Relaxed structures: Zn0.5Cd0.5Se/Zn0.25Mg0.75Se0.875Te0.125 on Zn0.625Cd0.375Se(001)

Each layer is strained to the substrate's lattice, and an alloy is one quasirandom cell.

Bulk Zn0.25Mg0.75Se0.875Te0.125, strained in its (001) plane (12 Mg, 14 Se, 2 Te and 4 Zn atoms), relaxed in r2SCAN+rVV10:
32
Lattice="8.235 0 0 0 8.235 0 0 0 12.1087" pbc="T T T"
Mg 4.159 4.145 0.806
Mg 8.231 4.118 0.763
Mg 4.119 8.232 0.759
Zn 8.21 8.212 0.779
Se 1.977 0.025 2.205
Se 2.048 4.089 2.251
Se 6.226 4.161 2.31
Se 6.246 8.182 2.263
Mg 1.885 6.18 3.688
Zn 6.285 6.172 3.719
Mg 2.003 2.055 3.8
Mg 6.231 2.059 3.759
Se 4.133 2.087 5.206
Te 4.156 6.157 5.189
Se 8.155 6.153 5.341
Se 8.211 2.073 5.385
Zn 8.15 8.218 6.724
Mg 4.26 0.114 6.764
Zn 8.201 4.116 6.806
Mg 4.115 4.007 6.871
Te 2.004 0.02 8.278
Se 6.262 0.017 8.305
Se 1.962 4.109 8.292
Se 6.243 4.098 8.311
Mg 6.228 6.18 9.811
Mg 6.227 2.055 9.856
Mg 2.045 6.084 9.915
Mg 2.004 2.166 9.965
Se 4.16 6.166 11.347
Se 4.148 2.09 11.374
Se 8.222 6.22 11.426
Se 8.195 1.998 11.469

A superlattice of the two layers (12 Cd, 18 Mg, 45 Se, 3 Te and 18 Zn atoms), relaxed in r2SCAN:
96
Lattice="8.235 0 0 0 8.235 0 0 0 35.9885" pbc="T T T"
Zn 0.018 0.023 0.74
Cd 0.015 4.122 0.737
Cd 4.097 4.034 0.825
Cd 4.095 0.086 0.868
Se 6.324 0.114 2.256
Se 1.907 8.233 2.333
Se 6.201 4.007 2.382
Se 2.029 4.119 2.452
Zn 1.996 2.026 3.758
Zn 6.24 2.022 3.786
Zn 2.016 6.21 3.766
Cd 6.224 6.218 3.8
Se 4.109 1.939 5.051
Se 0.01 2.059 5.222
Se 3.993 6.283 5.194
Se 0.131 6.174 5.332
Zn 0.036 0.033 6.634
Zn 4.077 0.04 6.602
Zn 0.035 4.084 6.644
Cd 4.065 4.063 6.622
Se 6.168 0.004 7.912
Se 2.063 0.121 8.043
Se 6.282 4.122 8.046
Se 1.935 4.008 8.182
Zn 2.022 2.019 9.603
Cd 6.229 2.015 9.62
Cd 2.017 6.228 9.606
Cd 6.229 6.23 9.618
Se 4.002 2.064 11.024
Se 0.13 1.923 11.17
Se 4.119 6.165 11.172
Se 0.008 6.299 11.318
Cd 4.058 0.047 12.714
Cd 0.046 4.064 12.709
Cd 4.047 4.062 12.741
Zn 0.046 0.041 12.761
Se 6.265 0.14 14.15
Se 1.962 0.01 14.311
Se 6.175 3.995 14.277
Se 2.035 4.113 14.438
Zn 6.192 2.025 15.712
Zn 2.027 6.217 15.732
Cd 6.193 6.227 15.666
Zn 2.037 2.022 15.751
Se 4.132 2.028 17.087
Se 8.214 1.989 17.123
Se 4.018 6.199 17.155
Se 0.086 6.252 17.219
Zn 8.233 0.035 18.614
Mg 0.014 4.092 18.574
Mg 4.105 4.105 18.602
Mg 4.115 0.005 18.66
Se 1.973 0.057 20.073
Se 2.033 4.068 20.095
Se 6.205 4.147 20.078
Se 6.263 8.197 20.097
Mg 1.868 6.183 21.493
Zn 6.274 6.152 21.508
Mg 6.221 2.076 21.586
Mg 2.01 2.059 21.663
Te 4.147 6.16 22.986
Se 4.142 2.104 23.051
Se 8.143 6.15 23.142
Se 8.201 2.077 23.207
Zn 8.151 8.215 24.533
Mg 4.268 0.107 24.573
Zn 8.2 4.124 24.614
Mg 4.109 4.037 24.7
Se 6.262 0.01 26.115
Se 1.96 4.105 26.105
Se 6.241 4.106 26.119
Te 2.011 8.233 26.084
Mg 6.224 2.054 27.642
Mg 6.216 6.179 27.617
Mg 2.035 6.071 27.731
Mg 2.02 2.149 27.755
Se 4.159 6.138 29.144
Se 4.159 2.09 29.168
Se 8.208 6.199 29.227
Se 8.198 2.018 29.251
Mg 4.148 8.216 30.628
Zn 8.217 8.219 30.644
Mg 4.18 4.131 30.727
Mg 8.208 4.113 30.701
Se 2.005 0.013 32.039
Se 6.251 8.191 32.134
Se 2.054 4.097 32.15
Se 6.224 4.151 32.279
Mg 2.04 2.02 33.634
Mg 1.896 6.208 33.554
Zn 6.3 6.218 33.626
Mg 6.227 2.009 33.704
Se 4.107 2.042 35.097
Te 4.15 6.196 35.092
Se 0.044 1.954 35.219
Se 8.191 6.296 35.209
